Relaxed point defects in SbAsLi4Cu2S8 (P1)

Each is one defect in a periodic cell, named by the atoms that it adds and removes. Nearby atoms may have rearranged, and its site needn't be the most stable one. Unless it was free, the lattice is the bulk crystal's, which may come from another functional.

One S vacancy (As4Cu8Li16S31Sb4), loosely relaxed in r2SCAN:
63
Lattice="7.8088 6.588 6.287 -7.8065 6.6089 -6.3117 -7.8489 6.5853 6.285" pbc="T T T"
S -5.663 8.743 -3.99
Li -7.851 7.643 -3.94
S -9.976 8.896 -3.861
S -4.002 7.727 -0.936
S -1.974 10.941 -0.877
S -9.805 11.046 -0.87
S -1.949 4.393 -0.85
S -5.97 10.89 -0.846
Li -3.992 5.483 -0.06
Li -11.806 12.217 -0.059
Li -3.958 12.162 -0.123
Li -2.049 2.145 -0.017
Sb -0.013 5.441 0.019
Li -1.995 8.696 -0.008
Sb -0.006 11.913 -0.002
Sb -7.855 12.066 0.01
Li -10.1 8.929 0.09
Cu -5.368 9.041 0.165
S -5.738 8.715 2.314
S 2.135 8.714 2.264
S -3.773 12.267 2.34
S -5.727 15.284 2.264
S -0.087 5.317 2.385
S -3.837 5.688 2.399
S -2.166 8.873 2.437
S -0.055 11.82 2.374
S -7.885 11.875 2.376
S -11.656 12.263 2.398
S -9.968 15.439 2.44
S -9.943 8.83 2.472
Li 2.053 4.45 3.049
As -3.917 7.748 3.134
Li -0.029 7.673 3.118
Li -5.732 11.025 3.122
Li -7.856 14.232 3.112
As -11.734 14.331 3.125
As -3.93 14.324 3.081
Cu -2.058 4.466 3.169
Li -7.883 7.542 3.216
Cu -9.861 11.027 3.16
Cu -2.028 11.033 3.241
Li 2.069 10.983 3.219
S -3.991 7.83 5.333
S 3.782 7.795 5.318
S -3.993 14.309 5.291
S -1.888 11.021 5.495
S -5.897 17.432 5.496
S 0.05 7.692 5.592
S -5.946 10.843 5.557
S 1.837 10.912 5.597
S -7.757 14.266 5.576
S -7.794 7.619 5.726
Li -3.901 12.074 6.201
Sb -0.014 12.405 6.229
Cu -5.826 8.687 6.331
Li -1.98 8.805 6.286
Cu 1.964 8.753 6.311
Cu -5.78 15.274 6.278
S -0.086 11.884 8.63
S -3.822 12.256 8.671
Li 1.983 10.995 9.345
Cu -2.032 11.009 9.436
As -3.948 14.312 9.406

One S vacancy (As4Cu8Li16S31Sb4), relaxed in HSE06:
63
Lattice="7.8088 6.588 6.287 -7.8065 6.6089 -6.3117 -7.8489 6.5853 6.285" pbc="T T T"
S -5.662 8.747 -3.961
Li -7.848 7.631 -3.931
S -9.981 8.865 -3.867
S -3.983 7.722 -0.973
S -1.936 4.395 -0.814
S -5.98 10.927 -0.837
S -1.951 10.944 -0.838
S -9.782 11.033 -0.83
Li -4.002 5.491 -0.066
Li -11.804 12.218 -0.07
Li -3.948 12.178 -0.125
Li -2.047 2.138 -0.018
Sb -0.011 5.43 0.011
Li -1.996 8.686 -0.013
Sb -0.006 11.929 -0.005
Sb -7.855 12.061 0.013
Li -10.064 8.898 0.08
Cu -5.385 9.03 0.165
S -0.06 5.33 2.349
S 2.143 8.72 2.297
S -0.036 11.83 2.332
S -7.863 11.888 2.344
S -3.802 12.29 2.339
S -5.71 15.289 2.301
S -3.856 5.702 2.399
S -5.727 8.715 2.353
S -2.176 8.844 2.43
S -11.685 12.287 2.392
S -9.978 15.414 2.444
S -9.952 8.802 2.463
Li 2.049 4.458 3.059
As -3.918 7.743 3.127
Li -0.029 7.659 3.122
Li -5.739 11.035 3.128
Li -7.852 14.22 3.111
As -11.741 14.335 3.116
As -3.925 14.327 3.08
Cu -2.043 4.474 3.173
Li -7.882 7.522 3.217
Cu -9.858 11.04 3.162
Li 2.061 10.996 3.23
Cu -2.024 11.044 3.254
S -3.967 7.817 5.306
S 3.808 7.789 5.29
S -3.967 14.313 5.267
S -1.883 11.022 5.531
S -5.924 17.46 5.494
S 0.03 7.659 5.59
S -5.959 10.873 5.557
S 1.814 10.942 5.598
S -7.782 14.234 5.571
S -7.818 7.594 5.721
Li -3.898 12.089 6.196
Sb -0.02 12.373 6.239
Cu -5.827 8.678 6.324
Li -1.978 8.803 6.289
Cu 1.963 8.757 6.307
Cu -5.788 15.266 6.278
S -0.07 11.897 8.608
S -3.852 12.282 8.671
Li 1.974 11.011 9.346
Cu -2.021 11.03 9.438
As -3.945 14.322 9.401
